Relaxed structures from a DFT study of the Al adatom on fcc Al(210)

They can include metastable forms and reference structures, such as a clean host or a free molecule. Learned potentials proposed many of the starting structures, and made any amorphous part.

The clean face (Al11), relaxed in r2SCAN with the first 4 atoms held:
11
Lattice="3.9949 0 0 1.9974 4.4664 0 0 0 24" pbc="T T F"
Al 0 0 6.5
Al 3.995 2.68 7.393
Al 1.997 0.893 8.287
Al 1.997 3.573 9.18
Al 3.995 1.824 10.104
Al 1.997 0.059 10.992
Al 1.997 2.758 11.901
Al 3.995 1.019 12.794
Al 3.995 3.687 13.698
Al 1.997 1.925 14.713
Al 3.995 0.146 15.37

A slab (Al88), relaxed in r2SCAN with the first 32 atoms held:
88
Lattice="7.9898 8.9328 0 -7.9898 8.9328 0 0 0 24" pbc="T T F"
Al 0 0 6.5
Al -1.997 4.466 6.5
Al 1.997 4.466 6.5
Al -3.995 8.933 6.5
Al 0 8.933 6.5
Al 3.995 8.933 6.5
Al -1.997 13.399 6.5
Al 1.997 13.399 6.5
Al 0 2.68 7.393
Al -5.992 7.146 7.393
Al -1.997 7.146 7.393
Al 1.997 7.146 7.393
Al 5.992 7.146 7.393
Al -3.995 11.613 7.393
Al 0 11.613 7.393
Al 3.995 11.613 7.393
Al -3.995 5.36 8.287
Al 0 5.36 8.287
Al 3.995 5.36 8.287
Al -5.992 9.826 8.287
Al -1.997 9.826 8.287
Al 1.997 9.826 8.287
Al 5.992 9.826 8.287
Al 0 14.293 8.287
Al -1.997 3.573 9.18
Al 1.997 3.573 9.18
Al -3.995 8.04 9.18
Al 0 8.04 9.18
Al 3.995 8.04 9.18
Al -1.997 12.506 9.18
Al 1.997 12.506 9.18
Al 0 16.972 9.18
Al 0 1.832 10.094
Al -1.997 6.298 10.094
Al 1.997 6.298 10.094
Al -3.995 10.765 10.094
Al 0 10.765 10.094
Al 3.995 10.765 10.094
Al -1.997 15.231 10.094
Al 1.997 15.231 10.094
Al -3.995 4.531 10.965
Al 0 4.531 10.965
Al 3.995 4.531 10.965
Al -5.992 8.997 10.965
Al -1.997 8.997 10.965
Al 1.997 8.997 10.965
Al 5.992 8.997 10.965
Al 0 13.463 10.965
Al -1.997 2.759 11.858
Al 1.997 2.759 11.858
Al -3.995 7.226 11.858
Al 0 7.226 11.858
Al 3.995 7.226 11.858
Al -1.997 11.692 11.858
Al 1.997 11.692 11.858
Al 0 16.158 11.858
Al 0 1.028 12.742
Al -1.997 5.494 12.742
Al 1.997 5.494 12.742
Al -3.995 9.96 12.742
Al 0 9.96 12.742
Al 3.995 9.96 12.742
Al -1.997 14.427 12.742
Al 1.997 14.427 12.742
Al 0 3.696 13.644
Al -5.992 8.163 13.644
Al -1.997 8.163 13.644
Al 1.997 8.163 13.644
Al 5.992 8.163 13.644
Al -3.995 12.629 13.644
Al 0 12.629 13.644
Al 3.995 12.629 13.644
Al -3.995 6.4 14.66
Al 0 6.4 14.66
Al 3.995 6.4 14.66
Al -5.992 10.866 14.66
Al -1.997 10.866 14.66
Al 1.997 10.866 14.66
Al 5.992 10.866 14.66
Al 0 15.333 14.66
Al 0 0.153 15.32
Al -1.997 4.619 15.32
Al 1.997 4.619 15.32
Al -3.995 9.086 15.32
Al 0 9.086 15.32
Al 3.995 9.086 15.32
Al -1.997 13.552 15.32
Al 1.997 13.552 15.32

A slab (Al89), relaxed in r2SCAN with the first 32 atoms held:
89
Lattice="7.9898 8.9328 0 -7.9898 8.9328 0 0 0 24" pbc="T T F"
Al 0 0 6.5
Al -1.997 4.466 6.5
Al 1.997 4.466 6.5
Al -3.995 8.933 6.5
Al 0 8.933 6.5
Al 3.995 8.933 6.5
Al -1.997 13.399 6.5
Al 1.997 13.399 6.5
Al 0 2.68 7.393
Al -5.992 7.146 7.393
Al -1.997 7.146 7.393
Al 1.997 7.146 7.393
Al 5.992 7.146 7.393
Al -3.995 11.613 7.393
Al 0 11.613 7.393
Al 3.995 11.613 7.393
Al -3.995 5.36 8.287
Al 0 5.36 8.287
Al 3.995 5.36 8.287
Al -5.992 9.826 8.287
Al -1.997 9.826 8.287
Al 1.997 9.826 8.287
Al 5.992 9.826 8.287
Al 0 14.293 8.287
Al -1.997 3.573 9.18
Al 1.997 3.573 9.18
Al -3.995 8.04 9.18
Al 0 8.04 9.18
Al 3.995 8.04 9.18
Al -1.997 12.506 9.18
Al 1.997 12.506 9.18
Al 0 16.972 9.18
Al 0 1.833 10.092
Al -1.997 6.293 10.099
Al 1.994 6.293 10.105
Al -3.995 10.759 10.09
Al 0 10.766 10.092
Al 3.995 10.766 10.098
Al -1.994 15.225 10.105
Al 1.997 15.226 10.099
Al -3.995 4.534 10.97
Al 0.005 4.523 10.983
Al 3.995 4.539 10.95
Al -5.996 8.994 10.975
Al -1.994 8.994 10.975
Al 2.005 8.988 10.966
Al 5.984 8.988 10.966
Al -0.005 13.456 10.983
Al 1.998 2.745 11.851
Al -1.993 2.764 11.865
Al -3.995 7.218 11.882
Al -0.003 7.216 11.863
Al 3.995 7.21 11.858
Al -1.998 11.678 11.851
Al 1.993 11.697 11.865
Al 0.003 16.149 11.863
Al -0.019 1.01 12.729
Al -3.995 9.941 12.741
Al 0.019 9.942 12.729
Al 3.995 9.962 12.739
Al -1.983 5.484 12.752
Al 2.004 5.474 12.772
Al -2.004 14.407 12.771
Al 1.983 14.417 12.752
Al 2.003 8.155 13.637
Al 5.987 8.155 13.636
Al -3.995 12.602 13.584
Al 3.995 12.635 13.645
Al 0.031 3.691 13.688
Al -5.995 8.152 13.678
Al -1.995 8.152 13.678
Al -0.031 12.623 13.688
Al 3.995 6.423 14.626
Al -6.055 10.832 14.592
Al -1.935 10.831 14.592
Al -3.995 6.404 14.693
Al 0.024 6.379 14.679
Al 1.997 10.866 14.658
Al 5.993 10.866 14.658
Al -0.024 15.312 14.678
Al -0.027 0.134 15.329
Al -1.997 4.619 15.328
Al 0.027 9.066 15.329
Al 3.995 9.089 15.317
Al 1.996 13.552 15.328
Al 2.06 4.574 15.415
Al -3.995 9.141 15.357
Al -2.06 13.509 15.414
Al -3.994 11.748 16.227

A slab (Al89), relaxed in r2SCAN with the first 32 atoms held:
89
Lattice="7.9898 8.9328 0 -7.9898 8.9328 0 0 0 24" pbc="T T F"
Al 0 0 6.5
Al -1.997 4.466 6.5
Al 1.997 4.466 6.5
Al -3.995 8.933 6.5
Al 0 8.933 6.5
Al 3.995 8.933 6.5
Al -1.997 13.399 6.5
Al 1.997 13.399 6.5
Al 0 2.68 7.393
Al -5.992 7.146 7.393
Al -1.997 7.146 7.393
Al 1.997 7.146 7.393
Al 5.992 7.146 7.393
Al -3.995 11.613 7.393
Al 0 11.613 7.393
Al 3.995 11.613 7.393
Al -3.995 5.36 8.287
Al 0 5.36 8.287
Al 3.995 5.36 8.287
Al -5.992 9.826 8.287
Al -1.997 9.826 8.287
Al 1.997 9.826 8.287
Al 5.992 9.826 8.287
Al 0 14.293 8.287
Al -1.997 3.573 9.18
Al 1.997 3.573 9.18
Al -3.995 8.04 9.18
Al 0 8.04 9.18
Al 3.995 8.04 9.18
Al -1.997 12.506 9.18
Al 1.997 12.506 9.18
Al 0 16.972 9.18
Al -0.008 1.821 10.089
Al -2 6.303 10.106
Al 1.997 6.295 10.125
Al -3.987 10.754 10.089
Al 0.005 10.758 10.103
Al 3.99 10.758 10.103
Al -1.995 15.236 10.106
Al 1.998 15.23 10.1
Al -3.998 4.529 10.973
Al -0.005 4.536 10.973
Al 4 4.536 10.973
Al -5.992 8.996 10.956
Al -1.973 8.983 10.976
Al 1.997 8.984 10.98
Al 5.968 8.983 10.976
Al 0.003 13.462 10.973
Al 1.997 2.77 11.763
Al -2.01 2.756 11.858
Al -3.993 7.225 11.864
Al -0.006 7.217 11.887
Al 4.001 7.217 11.887
Al -1.984 11.689 11.858
Al 1.997 11.676 11.873
Al -0.001 16.157 11.864
Al -0.044 0.991 12.722
Al -3.951 9.924 12.722
Al -2.002 5.498 12.766
Al 1.997 5.453 12.812
Al -0.007 9.942 12.764
Al 4.002 9.942 12.764
Al -1.993 14.43 12.766
Al 1.997 14.415 12.754
Al -0.028 3.691 13.637
Al -5.992 8.137 13.626
Al -3.967 12.624 13.637
Al 1.998 8.141 13.662
Al -2.016 8.155 13.725
Al 6.011 8.155 13.725
Al -0.002 12.63 13.658
Al 3.997 12.63 13.658
Al -5.992 10.855 14.249
Al 0.046 6.344 14.706
Al 3.949 6.344 14.706
Al -4.014 6.429 14.692
Al -1.988 10.856 14.67
Al 1.997 10.858 14.671
Al 5.983 10.856 14.67
Al 0.019 15.362 14.692
Al -2.004 4.625 15.342
Al 0.012 9.059 15.342
Al 3.983 9.059 15.342
Al -1.991 13.558 15.343
Al 1.998 13.55 15.333
Al 0.126 0.276 15.427
Al -4.121 9.209 15.428
Al 1.997 4.36 15.497
Al -5.992 10.785 16.831

A slab (Al89), relaxed in r2SCAN with the first 32 atoms held:
89
Lattice="7.9898 8.9328 0 -7.9898 8.9328 0 0 0 24" pbc="T T F"
Al 0 0 6.5
Al -1.997 4.466 6.5
Al 1.997 4.466 6.5
Al -3.995 8.933 6.5
Al 0 8.933 6.5
Al 3.995 8.933 6.5
Al -1.997 13.399 6.5
Al 1.997 13.399 6.5
Al 0 2.68 7.393
Al -5.992 7.146 7.393
Al -1.997 7.146 7.393
Al 1.997 7.146 7.393
Al 5.992 7.146 7.393
Al -3.995 11.613 7.393
Al 0 11.613 7.393
Al 3.995 11.613 7.393
Al -3.995 5.36 8.287
Al 0 5.36 8.287
Al 3.995 5.36 8.287
Al -5.992 9.826 8.287
Al -1.997 9.826 8.287
Al 1.997 9.826 8.287
Al 5.992 9.826 8.287
Al 0 14.293 8.287
Al -1.997 3.573 9.18
Al 1.997 3.573 9.18
Al -3.995 8.04 9.18
Al 0 8.04 9.18
Al 3.995 8.04 9.18
Al -1.997 12.506 9.18
Al 1.997 12.506 9.18
Al 0 16.972 9.18
Al 0 1.827 10.099
Al -1.998 6.292 10.089
Al 1.997 6.299 10.091
Al -3.999 10.759 10.105
Al 0.003 10.759 10.105
Al 3.994 10.76 10.099
Al -1.998 15.232 10.098
Al 1.997 15.232 10.091
Al -3.999 4.527 10.975
Al 0.003 4.527 10.975
Al 4.002 4.521 10.966
Al -5.988 8.989 10.983
Al -1.998 9.004 10.95
Al 1.992 8.989 10.983
Al 5.992 9 10.97
Al -0.009 13.454 10.966
Al 1.994 2.749 11.863
Al -1.998 2.752 11.881
Al -3.995 7.21 11.851
Al -0.001 7.21 11.851
Al 3.99 7.23 11.864
Al -1.998 11.674 11.858
Al 1.999 11.682 11.862
Al 0.003 16.162 11.864
Al -1.998 5.474 12.742
Al 2.015 5.475 12.729
Al -1.999 14.427 12.739
Al 1.977 14.408 12.729
Al 0.013 1.016 12.751
Al -3.99 9.94 12.772
Al -0.007 9.94 12.771
Al 3.979 9.95 12.751
Al -1.999 8.136 13.583
Al 5.991 8.167 13.644
Al -3.991 12.62 13.636
Al -0.007 12.62 13.636
Al 0.002 3.685 13.677
Al -5.963 8.156 13.688
Al 1.966 8.157 13.688
Al 3.991 12.619 13.677
Al -4.06 6.365 14.593
Al 0.062 6.365 14.593
Al -1.998 10.888 14.626
Al 3.993 6.399 14.658
Al -5.97 10.845 14.679
Al 1.972 10.845 14.678
Al 5.991 10.87 14.69
Al -0.002 15.331 14.658
Al -0.001 0.15 15.329
Al 2.022 4.599 15.329
Al 3.993 9.083 15.329
Al 1.969 13.531 15.329
Al -1.999 13.553 15.317
Al -1.998 4.675 15.358
Al -3.933 9.041 15.415
Al -0.065 9.041 15.414
Al -1.999 7.282 16.228

A slab (Al89), relaxed in r2SCAN with the first 32 atoms held:
89
Lattice="7.9898 8.9328 0 -7.9898 8.9328 0 0 0 24" pbc="T T F"
Al 0 0 6.5
Al -1.997 4.466 6.5
Al 1.997 4.466 6.5
Al -3.995 8.933 6.5
Al 0 8.933 6.5
Al 3.995 8.933 6.5
Al -1.997 13.399 6.5
Al 1.997 13.399 6.5
Al 0 2.68 7.393
Al -5.992 7.146 7.393
Al -1.997 7.146 7.393
Al 1.997 7.146 7.393
Al 5.992 7.146 7.393
Al -3.995 11.613 7.393
Al 0 11.613 7.393
Al 3.995 11.613 7.393
Al -3.995 5.36 8.287
Al 0 5.36 8.287
Al 3.995 5.36 8.287
Al -5.992 9.826 8.287
Al -1.997 9.826 8.287
Al 1.997 9.826 8.287
Al 5.992 9.826 8.287
Al 0 14.293 8.287
Al -1.997 3.573 9.18
Al 1.997 3.573 9.18
Al -3.995 8.04 9.18
Al 0 8.04 9.18
Al 3.995 8.04 9.18
Al -1.997 12.506 9.18
Al 1.997 12.506 9.18
Al 0 16.972 9.18
Al -0.004 1.833 10.091
Al -1.997 6.288 10.1
Al 1.991 6.295 10.108
Al -4.002 10.757 10.076
Al 0.007 10.757 10.076
Al 3.999 10.765 10.091
Al -1.997 15.235 10.104
Al 2.004 15.228 10.108
Al 3.996 4.548 10.942
Al -0.001 13.481 10.942
Al -3.993 4.537 10.989
Al -0.002 4.537 10.989
Al -5.995 8.988 10.981
Al -1.997 8.99 10.976
Al 2 8.988 10.981
Al 5.992 8.994 10.957
Al 1.989 2.753 11.841
Al -1.997 11.672 11.822
Al 2.006 11.686 11.841
Al -1.997 2.782 11.874
Al -3.994 7.212 11.888
Al -0.001 7.212 11.888
Al 3.989 7.22 11.857
Al 0.006 16.153 11.857
Al -0.021 1.018 12.724
Al -3.99 9.947 12.742
Al -0.005 9.947 12.742
Al 4.016 9.951 12.724
Al -1.997 5.51 12.778
Al 2.022 5.474 12.784
Al -1.998 14.419 12.762
Al 1.973 14.407 12.784
Al -3.951 12.603 13.549
Al -0.044 12.604 13.549
Al 5.992 8.17 13.615
Al 0.025 3.707 13.685
Al -5.998 8.148 13.682
Al 2.003 8.148 13.682
Al -1.997 8.19 13.685
Al 3.97 12.64 13.685
Al 4.04 6.416 14.632
Al -6.06 10.819 14.568
Al 2.065 10.819 14.568
Al -0.045 15.349 14.632
Al -4.046 6.364 14.725
Al 0.051 6.364 14.725
Al 5.992 10.885 14.654
Al -0.039 0.143 15.323
Al -1.997 4.632 15.344
Al -3.964 9.09 15.315
Al -0.031 9.091 15.314
Al 4.034 9.076 15.323
Al 2.107 4.532 15.407
Al -1.997 13.432 15.376
Al 1.888 13.465 15.407
Al -3.915 11.665 16.086
Al -0.08 11.665 16.086

The clean face (Al15), relaxed in r2SCAN with the first 8 atoms held:
15
Lattice="3.9949 0 0 1.9974 4.4664 0 0 0 28" pbc="T T F"
Al 1.997 2.68 6.5
Al 3.995 0.893 7.393
Al 3.995 3.573 8.287
Al 1.997 1.787 9.18
Al 0 0 10.073
Al 3.995 2.68 10.966
Al 1.997 0.893 11.86
Al 1.997 3.573 12.753
Al 3.995 1.771 13.655
Al 3.995 4.452 14.547
Al 1.997 2.672 15.445
Al 3.995 0.929 16.329
Al 3.995 3.602 17.227
Al 1.997 1.847 18.226
Al 3.995 0.059 18.907

A slab (Al180), relaxed in r2SCAN with the first 96 atoms held:
180
Lattice="11.9846 8.9328 0 -11.9846 8.9328 0 0 0 28" pbc="T T F"
Al -1.997 2.68 6.5
Al 1.997 2.68 6.5
Al -7.99 7.146 6.5
Al -3.995 7.146 6.5
Al 0 7.146 6.5
Al 3.995 7.146 6.5
Al 7.99 7.146 6.5
Al -5.992 11.613 6.5
Al -1.997 11.613 6.5
Al 1.997 11.613 6.5
Al 5.992 11.613 6.5
Al 0 16.079 6.5
Al 0 0.893 7.393
Al -5.992 5.36 7.393
Al -1.997 5.36 7.393
Al 1.997 5.36 7.393
Al 5.992 5.36 7.393
Al -7.99 9.826 7.393
Al -3.995 9.826 7.393
Al 0 9.826 7.393
Al 3.995 9.826 7.393
Al 7.99 9.826 7.393
Al -1.997 14.293 7.393
Al 1.997 14.293 7.393
Al -3.995 3.573 8.287
Al 0 3.573 8.287
Al 3.995 3.573 8.287
Al -9.987 8.04 8.287
Al -5.992 8.04 8.287
Al -1.997 8.04 8.287
Al 1.997 8.04 8.287
Al 5.992 8.04 8.287
Al 9.987 8.04 8.287
Al -3.995 12.506 8.287
Al 0 12.506 8.287
Al 3.995 12.506 8.287
Al -1.997 1.787 9.18
Al 1.997 1.787 9.18
Al -7.99 6.253 9.18
Al -3.995 6.253 9.18
Al 0 6.253 9.18
Al 3.995 6.253 9.18
Al 7.99 6.253 9.18
Al -5.992 10.719 9.18
Al -1.997 10.719 9.18
Al 1.997 10.719 9.18
Al 5.992 10.719 9.18
Al 0 15.186 9.18
Al 0 0 10.073
Al -5.992 4.466 10.073
Al -1.997 4.466 10.073
Al 1.997 4.466 10.073
Al 5.992 4.466 10.073
Al -7.99 8.933 10.073
Al -3.995 8.933 10.073
Al 0 8.933 10.073
Al 3.995 8.933 10.073
Al 7.99 8.933 10.073
Al -1.997 13.399 10.073
Al 1.997 13.399 10.073
Al 0 2.68 10.966
Al -5.992 7.146 10.966
Al -1.997 7.146 10.966
Al 1.997 7.146 10.966
Al 5.992 7.146 10.966
Al -7.99 11.613 10.966
Al -3.995 11.613 10.966
Al 0 11.613 10.966
Al 3.995 11.613 10.966
Al 7.99 11.613 10.966
Al -1.997 16.079 10.966
Al 1.997 16.079 10.966
Al -3.995 5.36 11.86
Al 0 5.36 11.86
Al 3.995 5.36 11.86
Al -9.987 9.826 11.86
Al -5.992 9.826 11.86
Al -1.997 9.826 11.86
Al 1.997 9.826 11.86
Al 5.992 9.826 11.86
Al 9.987 9.826 11.86
Al -3.995 14.293 11.86
Al 0 14.293 11.86
Al 3.995 14.293 11.86
Al -1.997 3.573 12.753
Al 1.997 3.573 12.753
Al -7.99 8.04 12.753
Al -3.995 8.04 12.753
Al 0 8.04 12.753
Al 3.995 8.04 12.753
Al 7.99 8.04 12.753
Al -5.992 12.506 12.753
Al -1.997 12.506 12.753
Al 1.997 12.506 12.753
Al 5.992 12.506 12.753
Al 0 16.972 12.753
Al 0 1.769 13.641
Al -5.992 6.236 13.641
Al -1.997 6.236 13.641
Al 1.997 6.236 13.641
Al 5.992 6.236 13.641
Al -7.99 10.702 13.641
Al -3.995 10.702 13.641
Al 0 10.702 13.641
Al 3.995 10.702 13.641
Al 7.99 10.702 13.641
Al -1.997 15.168 13.641
Al 1.997 15.168 13.641
Al -3.995 4.451 14.544
Al 0 4.451 14.544
Al 3.995 4.451 14.544
Al -9.987 8.918 14.544
Al -5.992 8.918 14.544
Al -1.997 8.918 14.544
Al 1.997 8.918 14.544
Al 5.992 8.918 14.544
Al 9.987 8.918 14.544
Al -3.995 13.384 14.544
Al 0 13.384 14.544
Al 3.995 13.384 14.544
Al -1.997 2.667 15.453
Al 1.997 2.667 15.453
Al -7.99 7.134 15.453
Al -3.995 7.134 15.453
Al 0 7.134 15.453
Al 3.995 7.134 15.453
Al 7.99 7.134 15.453
Al -5.992 11.6 15.453
Al -1.997 11.6 15.453
Al 1.997 11.6 15.453
Al 5.992 11.6 15.453
Al 0 16.067 15.453
Al 0 0.926 16.339
Al -5.992 5.393 16.339
Al -1.997 5.393 16.339
Al 1.997 5.393 16.339
Al 5.992 5.393 16.339
Al -7.99 9.859 16.339
Al -3.995 9.859 16.339
Al 0 9.859 16.339
Al 3.995 9.859 16.339
Al 7.99 9.859 16.339
Al -1.997 14.326 16.339
Al 1.997 14.326 16.339
Al -3.995 3.596 17.231
Al 0 3.596 17.231
Al 3.995 3.596 17.231
Al -9.987 8.063 17.231
Al -5.992 8.063 17.231
Al -1.997 8.063 17.231
Al 1.997 8.063 17.231
Al 5.992 8.063 17.231
Al 9.987 8.063 17.231
Al -3.995 12.529 17.231
Al 0 12.529 17.231
Al 3.995 12.529 17.231
Al -1.997 1.838 18.232
Al 1.997 1.838 18.232
Al -7.99 6.305 18.232
Al -3.995 6.305 18.232
Al 0 6.305 18.232
Al 3.995 6.305 18.232
Al 7.99 6.305 18.232
Al -5.992 10.771 18.232
Al -1.997 10.771 18.232
Al 1.997 10.771 18.232
Al 5.992 10.771 18.232
Al 0 15.238 18.232
Al 0 0.051 18.914
Al -5.992 4.518 18.914
Al -1.997 4.518 18.914
Al 1.997 4.518 18.914
Al 5.992 4.518 18.914
Al -7.99 8.984 18.914
Al -3.995 8.984 18.914
Al 0 8.984 18.914
Al 3.995 8.984 18.914
Al 7.99 8.984 18.914
Al -1.997 13.45 18.914
Al 1.997 13.45 18.914

A slab (Al181), relaxed in r2SCAN with the first 96 atoms held:
181
Lattice="11.9846 8.9328 0 -11.9846 8.9328 0 0 0 28" pbc="T T F"
Al -1.997 2.68 6.5
Al 1.997 2.68 6.5
Al -7.99 7.146 6.5
Al -3.995 7.146 6.5
Al 0 7.146 6.5
Al 3.995 7.146 6.5
Al 7.99 7.146 6.5
Al -5.992 11.613 6.5
Al -1.997 11.613 6.5
Al 1.997 11.613 6.5
Al 5.992 11.613 6.5
Al 0 16.079 6.5
Al 0 0.893 7.393
Al -5.992 5.36 7.393
Al -1.997 5.36 7.393
Al 1.997 5.36 7.393
Al 5.992 5.36 7.393
Al -7.99 9.826 7.393
Al -3.995 9.826 7.393
Al 0 9.826 7.393
Al 3.995 9.826 7.393
Al 7.99 9.826 7.393
Al -1.997 14.293 7.393
Al 1.997 14.293 7.393
Al -3.995 3.573 8.287
Al 0 3.573 8.287
Al 3.995 3.573 8.287
Al -9.987 8.04 8.287
Al -5.992 8.04 8.287
Al -1.997 8.04 8.287
Al 1.997 8.04 8.287
Al 5.992 8.04 8.287
Al 9.987 8.04 8.287
Al -3.995 12.506 8.287
Al 0 12.506 8.287
Al 3.995 12.506 8.287
Al -1.997 1.787 9.18
Al 1.997 1.787 9.18
Al -7.99 6.253 9.18
Al -3.995 6.253 9.18
Al 0 6.253 9.18
Al 3.995 6.253 9.18
Al 7.99 6.253 9.18
Al -5.992 10.719 9.18
Al -1.997 10.719 9.18
Al 1.997 10.719 9.18
Al 5.992 10.719 9.18
Al 0 15.186 9.18
Al 0 0 10.073
Al -5.992 4.466 10.073
Al -1.997 4.466 10.073
Al 1.997 4.466 10.073
Al 5.992 4.466 10.073
Al -7.99 8.933 10.073
Al -3.995 8.933 10.073
Al 0 8.933 10.073
Al 3.995 8.933 10.073
Al 7.99 8.933 10.073
Al -1.997 13.399 10.073
Al 1.997 13.399 10.073
Al 0 2.68 10.966
Al -5.992 7.146 10.966
Al -1.997 7.146 10.966
Al 1.997 7.146 10.966
Al 5.992 7.146 10.966
Al -7.99 11.613 10.966
Al -3.995 11.613 10.966
Al 0 11.613 10.966
Al 3.995 11.613 10.966
Al 7.99 11.613 10.966
Al -1.997 16.079 10.966
Al 1.997 16.079 10.966
Al -3.995 5.36 11.86
Al 0 5.36 11.86
Al 3.995 5.36 11.86
Al -9.987 9.826 11.86
Al -5.992 9.826 11.86
Al -1.997 9.826 11.86
Al 1.997 9.826 11.86
Al 5.992 9.826 11.86
Al 9.987 9.826 11.86
Al -3.995 14.293 11.86
Al 0 14.293 11.86
Al 3.995 14.293 11.86
Al -1.997 3.573 12.753
Al 1.997 3.573 12.753
Al -7.99 8.04 12.753
Al -3.995 8.04 12.753
Al 0 8.04 12.753
Al 3.995 8.04 12.753
Al 7.99 8.04 12.753
Al -5.992 12.506 12.753
Al -1.997 12.506 12.753
Al 1.997 12.506 12.753
Al 5.992 12.506 12.753
Al 0 16.972 12.753
Al -0.004 1.764 13.636
Al -5.988 6.235 13.646
Al -2.001 6.231 13.637
Al 1.993 6.233 13.646
Al 5.997 6.233 13.646
Al -7.99 10.694 13.631
Al -3.991 10.697 13.636
Al -0.001 10.701 13.643
Al 3.995 10.7 13.644
Al 7.991 10.701 13.643
Al -1.994 15.163 13.637
Al 1.993 15.168 13.646
Al -3.995 4.447 14.547
Al 3.995 4.463 14.523
Al -9.992 8.907 14.543
Al -5.987 8.907 14.543
Al -1.988 8.911 14.54
Al 1.998 8.909 14.544
Al 5.992 8.909 14.544
Al 9.978 8.911 14.54
Al 0.001 13.38 14.547
Al 0.007 4.446 14.557
Al -4.002 13.378 14.557
Al 3.995 13.385 14.554
Al 1.988 2.648 15.439
Al 0.004 7.126 15.447
Al 7.985 7.126 15.447
Al -5.983 11.581 15.439
Al -1.995 2.665 15.459
Al -7.99 7.131 15.469
Al -3.99 7.123 15.452
Al 3.995 7.119 15.45
Al -2 11.597 15.459
Al 1.998 11.595 15.453
Al 5.992 11.595 15.453
Al -0.005 16.055 15.452
Al -0.026 0.897 16.319
Al -5.987 5.382 16.346
Al -1.987 5.38 16.343
Al -7.99 9.838 16.322
Al -3.969 9.831 16.319
Al 0 9.85 16.34
Al 3.995 9.856 16.336
Al 7.99 9.85 16.34
Al -2.008 14.313 16.343
Al 1.992 14.315 16.346
Al 1.995 5.381 16.361
Al 5.994 5.381 16.362
Al 3.995 3.584 17.149
Al -3.993 3.585 17.236
Al -1.98 8.038 17.227
Al 9.97 8.038 17.227
Al -9.992 8.051 17.242
Al -5.987 8.052 17.242
Al 1.996 8.056 17.226
Al 5.994 8.056 17.226
Al -0.002 12.518 17.236
Al 3.995 12.528 17.23
Al 0.025 3.591 17.268
Al -4.02 12.523 17.268
Al -2.002 1.827 18.231
Al 1.929 1.795 18.152
Al -3.989 6.287 18.229
Al 3.995 6.324 18.204
Al -5.924 10.728 18.152
Al -1.993 10.76 18.231
Al 1.999 10.765 18.233
Al 5.991 10.765 18.233
Al -0.006 15.219 18.228
Al -7.99 6.31 18.264
Al 0.027 6.282 18.255
Al 7.962 6.281 18.255
Al -0.024 0.024 18.909
Al -5.998 4.507 18.919
Al -1.99 4.507 18.918
Al -7.989 9.014 18.924
Al -3.97 8.958 18.909
Al 0.002 8.969 18.914
Al 3.995 8.985 18.912
Al 7.988 8.969 18.914
Al -2.005 13.44 18.918
Al 2.002 13.44 18.919
Al 2.057 4.482 18.988
Al 5.933 4.482 18.989
Al -7.99 11.635 19.75
